Relaxed structures from a DFT study of N on Ge's site in GeSi3 (P-4m2)

They can include metastable forms and reference structures, such as a clean host or a free molecule. Learned potentials proposed many of the starting structures, and made any amorphous part.

A periodic cell (Ge11NSi36, charge +1), relaxed in r2SCAN:
48
Lattice="-3.8855 -7.7711 -5.4926 3.8855 -7.7711 5.4926 -7.7711 3.8855 5.4926" pbc="T T T"
Si -5.802 -5.896 -2.829
Si -5.86 -3.925 -1.469
Si -1.998 -3.939 -1.469
Si -1.953 -11.607 -1.436
Si -5.847 -7.77 -1.408
Si -1.956 -7.789 -1.388
Ge -3.873 -11.65 0.009
Ge -3.919 -7.797 0.029
Ge -7.864 -3.914 -0.017
Ge -3.929 -3.903 -0.018
Ge -0.027 -3.828 -0.033
Si -0.013 -13.894 1.158
Si -0.014 -1.651 1.166
Si -7.763 -5.83 1.395
Si -3.878 -5.835 1.395
Si 0.037 -5.817 1.449
Si -7.756 -1.967 1.373
Si -3.897 -1.958 1.392
Si -3.913 -9.749 1.455
Si 0.031 -9.721 1.453
Si -9.745 -5.762 2.665
Si -5.817 -5.824 2.742
Si -1.927 -5.816 2.744
Si -9.749 -2.038 2.653
Si -5.836 -1.959 2.744
Si -1.915 -1.869 2.661
Si -5.899 -9.747 2.829
Si -1.938 -9.714 2.759
Si -1.886 -3.842 4.031
Si -5.787 -7.763 4.081
Si -1.858 -7.761 4.086
Si -5.816 -3.891 4.088
Si -5.849 -0.013 4.074
Si -6.137 -11.657 4.3
Si 2.218 -7.756 4.317
Ge -7.741 -7.825 5.467
Ge -3.834 -7.772 5.496
N 3.874 -7.769 5.491
Ge -7.756 -3.887 5.503
Ge -3.851 -3.857 5.463
Ge -3.909 0.006 5.49
Ge 0.081 -7.748 5.559
Si -3.871 -5.812 6.871
Si -0.043 -5.787 6.947
Si -3.88 -1.935 6.886
Si -5.754 -5.795 8.315
Si -2.023 -5.793 8.318
Si -5.752 -1.958 8.319

A periodic cell (Ge11NSi36, charge -1), relaxed in r2SCAN:
48
Lattice="-3.8855 -7.7711 -5.4926 3.8855 -7.7711 5.4926 -7.7711 3.8855 5.4926" pbc="T T T"
Si -2.046 -5.759 -2.718
Si -5.815 -5.712 -2.701
Si -1.935 -11.578 -1.434
Si -5.831 -7.695 -1.418
Si -1.963 -7.726 -1.394
Si -1.961 -3.863 -1.368
Si -5.952 -3.814 -1.338
Ge -3.862 -11.629 0.015
Ge -3.914 -7.782 0.046
Ge 0.002 -7.736 0.031
Ge -7.97 -3.864 0.04
Ge -3.938 -3.853 0.031
Ge 0.004 -3.833 0.03
Ge -0.004 -11.642 0.064
Si 0.015 -1.66 1.034
Si -0.071 -13.664 1.392
Si 0.017 -9.677 1.439
Si -7.774 -5.813 1.41
Si -3.877 -5.815 1.426
Si -3.892 -1.917 1.426
Si -3.924 -9.73 1.489
Si 0.064 -5.814 1.476
Si -7.846 -1.927 1.451
Si -9.781 -5.723 2.646
Si -1.859 -1.801 2.626
Si -5.856 -1.955 2.747
Si -1.936 -9.663 2.791
Si -5.828 -5.842 2.767
Si -1.911 -5.777 2.769
Si -5.917 -9.794 2.864
Si -1.874 -3.774 4.025
Si -5.832 -7.789 4.119
Si -1.829 -7.721 4.121
Si -5.826 -3.889 4.099
Si -5.855 -0.02 4.079
Si -6.174 -11.817 4.214
Si 2.323 -7.878 4.248
N -7.751 3.278 5.024
Ge -3.839 -7.782 5.493
Ge 0.195 -7.754 5.523
Ge -3.844 -3.846 5.461
Ge -3.898 0.018 5.485
Si -3.867 -5.826 6.854
Si 0.034 -5.8 6.924
Si -3.879 -1.92 6.894
Si -1.949 -5.854 8.222
Si -5.784 -5.806 8.257
Si -5.73 -1.975 8.356

A periodic cell (Ge11NSi36, atomic moments summing to 0.4 μB), relaxed in r2SCAN:
48
Lattice="-3.8855 -7.7711 -5.4926 3.8855 -7.7711 5.4926 -7.7711 3.8855 5.4926" pbc="T T T"
Si -5.859 -5.752 -2.695
Si -1.971 -5.801 -2.711
Si -1.956 -11.587 -1.449
Si -1.966 -7.766 -1.389
Si -5.829 -7.731 -1.413
Si -1.968 -3.873 -1.375
Si -5.943 -3.825 -1.352
Ge -3.868 -11.632 0.012
Ge -3.916 -7.788 0.048
Ge 0.007 -7.733 0.019
Ge -7.961 -3.88 0.028
Ge -3.941 -3.869 0.021
Ge 0.003 -3.861 0.022
Si 0.005 -1.688 1.042
Si -7.766 -5.822 1.402
Si -3.872 -5.82 1.418
Si -7.808 -1.937 1.419
Si -3.895 -1.931 1.417
Si -0.041 -13.427 1.495
Si -3.933 -9.74 1.485
Si 0.012 -9.658 1.45
Si 0.065 -5.822 1.476
Si -9.773 -5.741 2.634
Si -1.871 -1.824 2.624
Si -5.848 -1.962 2.745
Si -1.948 -9.675 2.781
Si -5.82 -5.84 2.755
Si -1.911 -5.792 2.762
Si -5.925 -9.796 2.86
Si -1.875 -3.793 4.021
Si -5.805 -7.787 4.097
Si -1.83 -7.733 4.113
Si -5.822 -3.894 4.093
Si -5.852 -0.024 4.074
Si -6.189 -11.795 4.243
Si 2.309 -7.876 4.265
N -7.766 3.401 5.135
Ge -3.831 -7.776 5.491
Ge 0.174 -7.762 5.529
Ge -7.765 -7.683 5.483
Ge -3.845 -3.851 5.457
Ge -3.901 0.011 5.482
Si -3.868 -5.822 6.855
Si 0.004 -5.802 6.915
Si -3.88 -1.927 6.886
Si -1.969 -5.844 8.244
Si -5.781 -5.811 8.263
Si -5.725 -1.987 8.352

A periodic cell (Ge11NSi36, charge +1), relaxed in r2SCAN:
48
Lattice="-3.8855 -7.7711 -5.4926 3.8855 -7.7711 5.4926 -7.7711 3.8855 5.4926" pbc="T T T"
Si -5.859 -5.788 -2.749
Si -1.951 -11.604 -1.51
Si -5.811 -7.761 -1.452
Si -1.956 -7.804 -1.435
Si -1.954 -3.876 -1.422
Si -5.913 -3.836 -1.395
Ge -3.854 -11.646 -0.047
Ge -3.9 -7.809 -0.001
Ge -7.942 -3.911 -0.028
Ge -3.918 -3.894 -0.028
Si 0.013 -1.7 0.996
Si -3.918 -9.763 1.436
Si 0.027 -9.685 1.425
Si 0.085 -5.865 1.427
Si -7.744 -5.845 1.351
Si -3.849 -5.843 1.364
Si -7.76 -1.953 1.351
Si -3.874 -1.946 1.369
Si -0.006 -13.269 1.548
Si -9.752 -5.764 2.571
Si -1.857 -1.846 2.576
Si -1.938 -9.697 2.733
Si -5.795 -5.847 2.693
Si -1.891 -5.813 2.705
Si -9.684 -1.957 2.719
Si -5.823 -1.973 2.695
Si -5.907 -9.804 2.804
Si -5.761 -7.792 4.03
Si -5.798 -3.908 4.037
Si -1.859 -3.813 3.967
Si -5.834 -0.032 4.023
Si -1.81 -7.746 4.06
Si -6.176 -11.795 4.203
Si 2.332 -7.885 4.224
N -7.751 3.419 5.114
Ge -3.805 -7.789 5.437
Ge -7.737 -7.696 5.38
Ge -7.742 -3.89 5.447
Ge -3.827 -3.869 5.402
Ge -3.888 -0.008 5.429
Ge 0.191 -7.786 5.472
Ge -7.746 -0.017 5.469
Si -3.839 -5.833 6.802
Si 0.013 -5.816 6.846
Si -3.858 -1.945 6.831
Si -5.751 -5.825 8.209
Si -1.947 -5.847 8.199
Si -5.703 -2.009 8.291

A periodic cell (Ge11NSi36, atomic moments summing to 0.4 μB), relaxed in r2SCAN:
48
Lattice="-3.8855 -7.7711 -5.4926 3.8855 -7.7711 5.4926 -7.7711 3.8855 5.4926" pbc="T T T"
Si -2.039 -9.646 -2.854
Si -2.034 -5.935 -2.87
Si -5.856 -5.885 -2.78
Si -1.963 -11.612 -1.458
Si -1.985 -3.971 -1.463
Si -5.824 -3.922 -1.455
Si -5.884 -7.791 -1.395
Si -1.946 -7.785 -1.417
Ge -0.006 -11.787 -0.009
Ge -3.904 -7.778 -0.027
Ge 0.003 -7.794 0.02
Ge -7.779 -3.915 -0.045
Ge -3.905 -3.913 -0.012
Ge -0.032 -3.8 -0.012
N -0.463 -0.032 0.335
Si -0.154 -13.977 1.223
Si -0.166 -1.619 1.231
Si -3.861 -9.723 1.362
Si -3.903 -5.851 1.391
Si -7.809 -5.832 1.379
Si -7.805 -1.979 1.36
Si -3.941 -1.972 1.399
Si 0.056 -9.759 1.456
Si 0.046 -5.824 1.458
Si -5.806 -9.715 2.697
Si -1.931 -9.734 2.733
Si -5.861 -5.847 2.738
Si -1.945 -5.839 2.738
Si -5.887 -1.968 2.742
Si -1.994 -1.932 2.725
Si 2.023 -5.891 2.876
Si -5.784 -11.663 3.988
Si -5.829 -7.801 4.065
Si -1.916 -7.788 4.067
Si -5.845 -3.906 4.081
Si -1.944 -3.89 4.064
Si -5.862 -0.009 4.064
Si 2.174 -7.797 4.432
Ge -3.882 -7.792 5.475
Ge 0.017 -7.801 5.506
Ge -3.895 -3.897 5.484
Ge 0.001 -3.9 5.471
Ge -3.941 -0.02 5.504
Si -3.89 -5.851 6.882
Si -0.02 -5.844 6.872
Si -3.892 -1.964 6.898
Si -1.951 -5.848 8.205
Si -5.743 -5.811 8.356

A periodic cell (Ge11NSi36, atomic moments summing to 0.4 μB), relaxed in r2SCAN:
48
Lattice="-3.8855 -7.7711 -5.4926 3.8855 -7.7711 5.4926 -7.7711 3.8855 5.4926" pbc="T T T"
Si -5.784 -5.876 -2.836
Si -5.867 -3.926 -1.462
Si -1.984 -3.934 -1.462
Si -1.945 -11.615 -1.442
Si -5.847 -7.769 -1.429
Si -1.951 -7.789 -1.41
Ge -3.869 -11.659 0.008
Ge -3.914 -7.801 0.012
Ge 0.012 -7.779 0.015
Ge -7.874 -3.912 -0.034
Ge -3.923 -3.897 -0.016
Ge -0.029 -3.818 -0.01
N -0.02 -0.016 -0.008
Si -0.019 -1.662 1.148
Si -0.025 -13.879 1.16
Si 0.042 -9.732 1.449
Si -7.775 -5.829 1.394
Si -3.878 -5.84 1.391
Si 0.045 -5.822 1.446
Si -7.771 -1.972 1.383
Si -3.89 -1.953 1.396
Si -3.919 -9.746 1.452
Si -9.777 -5.779 2.649
Si -5.823 -5.831 2.739
Si -1.926 -5.821 2.744
Si -9.777 -2.016 2.651
Si -5.836 -1.954 2.743
Si -1.895 -1.889 2.655
Si -5.89 -9.764 2.827
Si -1.936 -9.717 2.752
Si -1.892 -3.844 4.034
Si -5.802 -7.773 4.081
Si -1.858 -7.767 4.088
Si -5.816 -3.893 4.087
Si -5.857 -0.006 4.075
Si -6.142 -11.662 4.287
Si 2.241 -7.768 4.316
Ge -7.755 -7.841 5.489
Ge -3.839 -7.781 5.49
Ge 0.106 -7.75 5.538
Ge -3.849 -3.87 5.472
Ge -3.906 0 5.485
Si -3.875 -5.827 6.881
Si -0.039 -5.8 6.948
Si -3.883 -1.938 6.893
Si -5.76 -5.786 8.321
Si -2.01 -5.778 8.318
Si -5.759 -1.983 8.328

A periodic cell (Ge11NSi36, charge -1), relaxed in r2SCAN:
48
Lattice="-3.8855 -7.7711 -5.4926 3.8855 -7.7711 5.4926 -7.7711 3.8855 5.4926" pbc="T T T"
N -4.3 -7.744 -4.855
Si -2.019 -9.623 -2.751
Si -2.013 -5.842 -2.763
Si -5.899 -5.807 -2.712
Si -1.92 -11.597 -1.392
Si -5.903 -7.737 -1.363
Si -1.93 -7.729 -1.356
Si -5.967 -3.852 -1.389
Si -2.013 -3.887 -1.377
Ge -8.059 -3.859 -0.09
Ge -3.867 -11.641 0.013
Ge -3.911 -7.732 0.002
Ge -3.987 -3.855 0.034
Ge 0.036 -11.777 0.06
Ge 0.021 -7.743 0.071
Ge -0.041 -3.715 0.062
Si -0.139 -13.915 1.408
Si -3.855 -9.68 1.382
Si -7.869 -5.77 1.37
Si -3.912 -5.806 1.427
Si -7.862 -1.937 1.353
Si -3.939 -1.885 1.399
Si -0.152 -1.579 1.414
Si 0.092 -9.726 1.503
Si 0.079 -5.768 1.507
Si -5.825 -9.687 2.655
Si -5.901 -5.807 2.734
Si -5.913 -1.907 2.72
Si -1.919 -9.689 2.754
Si -1.931 -5.81 2.766
Si -2.034 -1.912 2.797
Si -6.224 -11.634 3.913
Si -5.834 -7.784 4.045
Si -5.919 0.061 4.047
Si -1.809 -7.757 4.103
Si -5.858 -3.855 4.073
Si -1.944 -3.871 4.109
Si 2.716 -7.75 4.384
Ge -3.854 -7.772 5.429
Ge 0.281 -7.767 5.42
Ge -3.915 -3.872 5.492
Ge -3.989 0.044 5.483
Si -3.903 -5.858 6.848
Si 0.004 -5.849 6.854
Si -3.902 -1.895 6.858
Si -1.955 -5.808 8.143
Si -5.693 -5.764 8.385
Si -5.684 -1.973 8.403

A periodic cell (Ge23NSi72, charge +1), relaxed in r2SCAN:
96
Lattice="7.7711 0 -10.9852 3.8855 11.6566 -5.4926 7.7711 3.8855 10.9852" pbc="T T T"
Si 9.734 7.815 -12.428
Si 9.697 11.655 -12.381
Si 13.615 11.674 -12.361
Ge 11.646 7.78 -10.996
Ge 11.649 11.655 -10.985
Si 7.763 1.647 -9.797
Si 7.769 5.758 -9.597
Si 11.65 5.829 -9.595
Si 11.637 9.713 -9.581
Si 7.726 9.727 -9.53
Si 15.572 13.639 -9.526
Si 9.674 1.867 -8.32
Si 9.705 5.812 -8.251
Si 9.695 9.7 -8.224
Si 13.579 9.716 -8.234
Si 9.66 3.842 -6.953
Si 5.854 3.836 -6.938
Si 9.716 7.745 -6.879
Si 5.819 7.754 -6.902
Si 13.588 7.765 -6.9
Si 9.626 11.652 -6.9
Si 13.559 11.66 -6.895
Si 5.531 11.657 -6.683
Ge 7.762 3.873 -5.498
Ge 11.623 3.855 -5.524
Ge 11.671 7.736 -5.461
Ge 7.763 7.766 -5.493
Ge 11.596 11.648 -5.495
Ge 7.655 11.655 -5.467
Ge 15.512 11.661 -5.493
Si 3.883 10.012 -4.297
Si 7.762 1.938 -4.087
Si 7.77 5.82 -4.097
Si 11.677 5.764 -4.059
Si 3.888 5.885 -4.106
Si 7.771 9.71 -4.088
Si 11.643 9.705 -4.091
Si 15.533 9.715 -4.097
Si 11.646 13.596 -4.098
Si 15.523 13.603 -4.089
Si 3.843 1.924 -4.043
Si 5.824 5.839 -2.758
Si 9.719 5.819 -2.75
Si 13.592 9.721 -2.755
Si 17.48 9.733 -2.761
Si 5.796 9.805 -2.814
Si 17.505 13.672 -2.823
Si 5.812 1.941 -2.743
Si 9.712 1.947 -2.742
Si 13.66 5.782 -2.679
Si 9.71 9.714 -2.74
Si 13.582 13.599 -2.745
Si 5.776 7.815 -1.467
Si 1.949 3.899 -1.414
Si 5.848 3.891 -1.409
Si 9.781 3.886 -1.406
Si 9.705 7.766 -1.412
Si 13.584 7.772 -1.421
Si 9.71 11.661 -1.403
Si 13.59 11.656 -1.404
Si 13.887 3.882 -1.189
Ge 3.897 3.885 -0.006
Ge 7.811 3.888 -0.004
Ge 11.757 3.887 0.019
N 15.536 3.886 0.002
Ge 15.536 7.662 -0.039
Ge 7.737 7.804 -0.044
Ge 11.647 7.767 -0.005
Ge 11.65 11.647 -0.002
Ge 7.798 11.683 0.041
Ge 15.531 11.653 -0.002
Si 3.887 1.944 1.403
Si 7.749 5.848 1.371
Si 11.636 5.827 1.401
Si 7.752 9.716 1.404
Si 11.646 9.706 1.399
Si 11.648 13.591 1.396
Si 5.827 1.947 2.747
Si 5.82 5.827 2.736
Si 9.688 5.836 2.735
Si 13.617 5.751 2.667
Si 9.702 9.709 2.739
Si 13.591 9.692 2.735
Si 9.783 13.632 2.826
Si 13.514 13.626 2.823
Si 5.815 3.887 4.087
Si 9.696 3.89 4.083
Si 9.702 7.771 4.085
Si 9.69 11.649 4.087
Ge 7.758 3.885 5.493
Ge 11.633 3.885 5.504
Ge 7.76 7.776 5.485
Ge 11.647 7.768 5.482
Ge 11.643 11.761 5.467
Si 7.76 5.834 6.887
Si 9.632 5.8 8.31

A periodic cell (Ge23NSi72, charge -1), relaxed in r2SCAN:
96
Lattice="7.7711 0 -10.9852 3.8855 11.6566 -5.4926 7.7711 3.8855 10.9852" pbc="T T T"
Si 9.742 7.854 -12.471
Si 9.707 11.702 -12.418
Si 13.587 11.71 -12.424
Ge 11.639 7.808 -11.007
Ge 11.649 11.678 -11.003
Ge 7.781 3.858 -10.895
Si 7.767 1.851 -9.58
Si 11.645 5.849 -9.604
Si 7.784 5.862 -9.601
Si 7.756 9.739 -9.578
Si 11.633 9.743 -9.584
Si 15.534 13.607 -9.587
Si 5.873 2.01 -8.223
Si 9.656 2.026 -8.223
Si 9.712 5.856 -8.234
Si 9.694 9.732 -8.219
Si 13.58 9.727 -8.245
Si 5.789 3.903 -6.858
Si 9.72 3.929 -6.865
Si 5.811 7.754 -6.915
Si 9.725 7.779 -6.869
Si 13.591 7.78 -6.9
Si 9.586 11.682 -6.885
Si 13.551 11.665 -6.891
Si 5.456 11.506 -6.777
Ge 7.755 3.909 -5.485
Ge 11.665 3.915 -5.467
Ge 7.756 7.777 -5.497
Ge 7.567 11.669 -5.495
Ge 11.577 11.663 -5.494
Ge 15.521 11.664 -5.507
Ge 11.681 7.745 -5.447
Si 3.873 9.989 -4.48
Si 7.753 1.957 -4.085
Si 7.777 5.841 -4.077
Si 3.863 5.87 -4.081
Si 7.747 9.731 -4.104
Si 11.655 9.716 -4.085
Si 15.54 9.717 -4.105
Si 11.641 13.61 -4.092
Si 15.54 13.614 -4.103
Si 3.81 1.922 -4.026
Si 11.733 5.798 -3.994
Si 5.732 9.838 -2.893
Si 17.554 13.712 -2.889
Si 5.817 5.861 -2.751
Si 9.696 9.72 -2.764
Si 13.595 13.603 -2.758
Si 5.796 1.964 -2.743
Si 9.709 1.952 -2.744
Si 9.736 5.836 -2.735
Si 13.609 9.696 -2.748
Si 17.471 9.729 -2.738
Si 13.707 5.756 -2.621
Si 5.762 7.864 -1.493
Si 1.907 3.888 -1.382
Si 5.846 3.913 -1.399
Si 9.824 3.894 -1.396
Si 9.713 7.787 -1.407
Si 13.647 7.764 -1.369
Si 9.703 11.658 -1.42
Si 13.609 11.653 -1.423
Si 13.954 3.725 -1.289
Ge 7.725 7.81 -0.06
Ge 3.881 3.889 -0.005
Ge 7.828 3.892 -0.015
Ge 11.844 3.889 -0.006
Ge 11.667 7.76 -0.007
Ge 11.657 11.638 -0.034
Ge 7.755 11.664 -0.016
Ge 15.563 11.71 -0.036
Si 3.826 1.955 1.419
Si 11.705 5.829 1.416
Si 7.758 5.853 1.364
Si 7.753 9.719 1.387
Si 11.659 9.705 1.389
Si 11.645 13.567 1.368
Si 5.798 1.949 2.73
Si 5.82 5.844 2.725
Si 9.717 5.83 2.708
Si 9.704 9.69 2.723
Si 13.603 9.711 2.738
Si 9.721 13.57 2.729
Si 13.566 13.581 2.733
Si 5.814 3.897 4.076
Si 9.703 3.894 4.075
Si 9.712 7.757 4.078
Si 9.699 11.626 4.061
N 11.648 14.926 5
Ge 7.76 3.88 5.481
Ge 11.652 3.906 5.487
Ge 7.769 7.768 5.481
Ge 11.609 7.783 5.545
Ge 11.637 11.694 5.473
Si 7.766 5.828 6.891
Si 9.61 5.757 8.347

A periodic cell (Ge23NSi72, atomic moments summing to 0.4 μB), relaxed in r2SCAN:
96
Lattice="7.7711 0 -10.9852 3.8855 11.6566 -5.4926 7.7711 3.8855 10.9852" pbc="T T T"
Si 9.735 7.85 -12.46
Si 9.699 11.68 -12.4
Si 13.585 11.686 -12.398
Ge 7.772 3.923 -10.972
Ge 11.633 7.801 -11.005
Ge 11.641 11.675 -10.99
Si 11.643 5.848 -9.601
Si 7.776 5.875 -9.588
Si 7.744 9.744 -9.564
Si 11.63 9.734 -9.583
Si 15.541 13.614 -9.573
Si 7.764 2.079 -9.469
Si 9.716 1.995 -8.199
Si 9.712 5.859 -8.235
Si 9.691 9.729 -8.22
Si 13.573 9.723 -8.241
Si 5.797 3.904 -6.857
Si 9.706 3.934 -6.866
Si 5.807 7.754 -6.916
Si 9.716 7.779 -6.865
Si 13.584 7.774 -6.902
Si 9.586 11.675 -6.884
Si 13.548 11.666 -6.897
Si 5.449 11.529 -6.745
Ge 7.753 3.904 -5.477
Ge 11.657 3.906 -5.471
Ge 7.748 7.779 -5.495
Ge 7.574 11.659 -5.489
Ge 11.577 11.66 -5.5
Ge 15.513 11.662 -5.506
Ge 11.675 7.744 -5.449
Si 3.867 9.97 -4.461
Si 7.749 1.955 -4.081
Si 7.768 5.843 -4.079
Si 3.864 5.87 -4.084
Si 7.758 9.727 -4.097
Si 11.645 9.716 -4.091
Si 15.534 9.716 -4.105
Si 11.635 13.608 -4.101
Si 15.525 13.609 -4.101
Si 3.813 1.925 -4.026
Si 11.715 5.793 -4.003
Si 5.744 9.832 -2.889
Si 17.534 13.704 -2.883
Si 9.701 9.719 -2.754
Si 13.596 9.705 -2.758
Si 13.581 13.599 -2.761
Si 5.794 1.956 -2.74
Si 9.707 1.954 -2.745
Si 9.724 5.834 -2.737
Si 5.812 5.86 -2.749
Si 17.469 9.736 -2.746
Si 13.694 5.75 -2.632
Si 5.754 7.86 -1.491
Si 1.929 3.889 -1.403
Si 5.847 3.909 -1.405
Si 9.811 3.894 -1.4
Si 9.705 7.782 -1.407
Si 13.611 7.765 -1.396
Si 9.699 11.663 -1.42
Si 13.596 11.653 -1.422
Si 13.949 3.747 -1.254
Ge 7.717 7.81 -0.064
Ge 3.887 3.898 -0.009
Ge 7.822 3.897 -0.013
Ge 11.822 3.882 -0.002
Ge 11.654 7.77 -0.007
Ge 11.648 11.639 -0.031
Ge 7.764 11.667 -0.003
Ge 15.547 11.715 -0.032
Si 3.847 1.955 1.398
Si 11.664 5.828 1.397
Si 7.747 5.858 1.364
Si 7.742 9.716 1.387
Si 11.644 9.711 1.391
Si 11.641 13.569 1.37
Si 5.803 1.952 2.73
Si 5.815 5.836 2.73
Si 9.697 5.829 2.717
Si 9.691 9.696 2.722
Si 13.586 9.708 2.735
Si 9.731 13.583 2.749
Si 13.574 5.867 2.776
Si 13.549 13.593 2.752
Si 5.811 3.893 4.082
Si 9.695 3.887 4.074
Si 9.699 7.763 4.074
Si 9.688 11.629 4.063
N 11.641 15.069 5.131
Ge 7.758 3.882 5.486
Ge 11.637 3.905 5.493
Ge 7.759 7.772 5.478
Ge 11.601 7.781 5.533
Ge 11.632 11.689 5.464
Si 7.755 5.833 6.886
Si 9.602 5.757 8.337

A periodic cell (Ge11NSi36, charge +1), relaxed in r2SCAN:
48
Lattice="-3.8855 -7.7711 -5.4926 3.8855 -7.7711 5.4926 -7.7711 3.8855 5.4926" pbc="T T T"
Si -5.84 -5.855 -2.773
Si -1.962 -11.609 -1.466
Si -5.844 -7.779 -1.415
Si -1.962 -7.816 -1.392
Si -5.895 -3.89 -1.421
Si -1.99 -3.919 -1.442
Ge -3.866 -11.662 0.002
Ge -3.922 -7.826 0.029
Ge -7.921 -3.932 -0.016
Ge -3.932 -3.915 -0.011
Ge -0.02 -3.865 -0.008
Si -0.013 -1.672 1.087
Si -0.017 -13.614 1.347
Si -7.76 -5.854 1.387
Si -3.866 -5.857 1.391
Si -7.763 -1.983 1.376
Si -3.897 -1.97 1.4
Si -3.936 -9.773 1.473
Si 0.024 -9.713 1.467
Si 0.059 -5.842 1.458
Si -9.762 -5.771 2.624
Si -1.891 -1.866 2.628
Si -5.81 -5.852 2.727
Si -1.915 -5.82 2.741
Si -9.725 -2.017 2.703
Si -5.84 -1.985 2.739
Si -5.924 -9.792 2.838
Si -1.951 -9.71 2.763
Si -1.872 -3.83 4.01
Si -5.774 -7.793 4.067
Si -1.834 -7.759 4.09
Si -5.816 -3.921 4.079
Si -5.863 -0.034 4.056
Si -6.187 -11.733 4.278
Si 2.279 -7.824 4.301
N -7.782 3.668 5.336
Ge -7.746 -7.752 5.435
Ge -3.841 -3.878 5.443
Ge -3.822 -7.795 5.485
Ge 0.135 -7.779 5.536
Ge -7.755 -3.9 5.503
Ge -3.92 -0.018 5.47
Si -3.868 -5.835 6.852
Si -0.034 -5.816 6.919
Si -3.886 -1.956 6.874
Si -5.759 -5.807 8.288
Si -2.003 -5.819 8.283
Si -5.734 -1.999 8.333

A periodic cell (Ge11NSi36, atomic moments summing to 0.4 μB), relaxed in r2SCAN:
48
Lattice="-3.8855 -7.7711 -5.4926 3.8855 -7.7711 5.4926 -7.7711 3.8855 5.4926" pbc="T T T"
Si -2.001 -5.874 -2.816
Si -5.794 -5.845 -2.81
Si -1.946 -11.604 -1.434
Si -5.837 -7.755 -1.425
Si -1.955 -7.776 -1.405
Si -5.879 -3.9 -1.438
Si -1.98 -3.916 -1.441
Ge -3.872 -11.643 0.01
Ge -3.913 -7.792 0.023
Ge -7.889 -3.899 -0.012
Ge -3.925 -3.885 -0.009
Ge -0.016 -3.822 -0.01
Si -0.009 -1.662 1.122
Si -0.023 -13.806 1.205
Si 0.034 -9.7 1.449
Si -7.77 -5.825 1.395
Si -3.876 -5.828 1.397
Si 0.047 -5.816 1.45
Si -7.778 -1.957 1.393
Si -3.89 -1.942 1.399
Si -3.919 -9.739 1.461
Si -1.89 -1.868 2.648
Si -9.768 -5.765 2.651
Si -5.82 -5.829 2.744
Si -1.922 -5.811 2.748
Si -5.835 -1.953 2.743
Si -5.897 -9.765 2.842
Si -1.936 -9.702 2.761
Si -1.889 -3.829 4.032
Si -5.805 -7.769 4.091
Si -1.857 -7.754 4.097
Si -5.816 -3.888 4.089
Si -5.849 -0.01 4.077
Si -6.158 -11.69 4.294
Si 2.252 -7.782 4.31
N -7.778 3.804 5.432
Ge -7.756 -7.799 5.497
Ge -3.839 -7.772 5.496
Ge 0.113 -7.746 5.539
Ge -7.759 -3.873 5.504
Ge -3.849 -3.856 5.469
Ge -3.898 0.006 5.484
Si -3.871 -5.816 6.876
Si -0.028 -5.791 6.941
Si -3.878 -1.93 6.895
Si -5.762 -5.788 8.308
Si -2.002 -5.792 8.307
Si -5.751 -1.972 8.332

A periodic cell (Ge11NSi36, charge +1), relaxed in HSE06:
48
Lattice="-3.8855 -7.7711 -5.4926 3.8855 -7.7711 5.4926 -7.7711 3.8855 5.4926" pbc="T T T"
Si -5.802 -5.896 -2.829
Si -5.86 -3.925 -1.469
Si -1.998 -3.939 -1.469
Si -1.953 -11.607 -1.436
Si -5.847 -7.77 -1.408
Si -1.956 -7.789 -1.388
Ge -3.873 -11.65 0.009
Ge -3.919 -7.797 0.029
Ge -7.864 -3.914 -0.017
Ge -3.929 -3.903 -0.018
Ge -0.027 -3.828 -0.033
Si -0.013 -13.894 1.158
Si -0.014 -1.651 1.166
Si -7.763 -5.83 1.395
Si -3.878 -5.835 1.395
Si 0.037 -5.817 1.449
Si -7.756 -1.967 1.373
Si -3.897 -1.958 1.392
Si -3.913 -9.749 1.455
Si 0.031 -9.721 1.453
Si -9.745 -5.762 2.665
Si -5.817 -5.824 2.742
Si -1.927 -5.816 2.744
Si -9.749 -2.038 2.653
Si -5.836 -1.959 2.744
Si -1.915 -1.869 2.661
Si -5.899 -9.747 2.829
Si -1.938 -9.714 2.759
Si -1.886 -3.842 4.031
Si -5.787 -7.763 4.081
Si -1.858 -7.761 4.086
Si -5.816 -3.891 4.088
Si -5.849 -0.013 4.074
Si -6.137 -11.657 4.3
Si 2.218 -7.756 4.317
Ge -7.741 -7.825 5.467
Ge -3.834 -7.772 5.496
N 3.874 -7.769 5.491
Ge -7.756 -3.887 5.503
Ge -3.851 -3.857 5.463
Ge -3.909 0.006 5.49
Ge 0.081 -7.748 5.559
Si -3.871 -5.812 6.871
Si -0.043 -5.787 6.947
Si -3.88 -1.935 6.886
Si -5.754 -5.795 8.315
Si -2.023 -5.793 8.318
Si -5.752 -1.958 8.319

A periodic cell (Ge11NSi36, net moment 1 μB), relaxed in HSE06:
48
Lattice="-3.8855 -7.7711 -5.4926 3.8855 -7.7711 5.4926 -7.7711 3.8855 5.4926" pbc="T T T"
Si -5.859 -5.752 -2.695
Si -1.971 -5.801 -2.711
Si -1.956 -11.587 -1.449
Si -1.966 -7.766 -1.389
Si -5.829 -7.731 -1.413
Si -1.968 -3.873 -1.375
Si -5.943 -3.825 -1.352
Ge -3.868 -11.632 0.012
Ge -3.916 -7.788 0.048
Ge 0.007 -7.733 0.019
Ge -7.961 -3.88 0.028
Ge -3.941 -3.869 0.021
Ge 0.003 -3.861 0.022
Si 0.005 -1.688 1.042
Si -7.766 -5.822 1.402
Si -3.872 -5.82 1.418
Si -7.808 -1.937 1.419
Si -3.895 -1.931 1.417
Si -0.041 -13.427 1.495
Si -3.933 -9.74 1.485
Si 0.012 -9.658 1.45
Si 0.065 -5.822 1.476
Si -9.773 -5.741 2.634
Si -1.871 -1.824 2.624
Si -5.848 -1.962 2.745
Si -1.948 -9.675 2.781
Si -5.82 -5.84 2.755
Si -1.911 -5.792 2.762
Si -5.925 -9.796 2.86
Si -1.875 -3.793 4.021
Si -5.805 -7.787 4.097
Si -1.83 -7.733 4.113
Si -5.822 -3.894 4.093
Si -5.852 -0.024 4.074
Si -6.189 -11.795 4.243
Si 2.309 -7.876 4.265
N -7.766 3.401 5.135
Ge -3.831 -7.776 5.491
Ge 0.174 -7.762 5.529
Ge -7.765 -7.683 5.483
Ge -3.845 -3.851 5.457
Ge -3.901 0.011 5.482
Si -3.868 -5.822 6.855
Si 0.004 -5.802 6.915
Si -3.88 -1.927 6.886
Si -1.969 -5.844 8.244
Si -5.781 -5.811 8.263
Si -5.725 -1.987 8.352
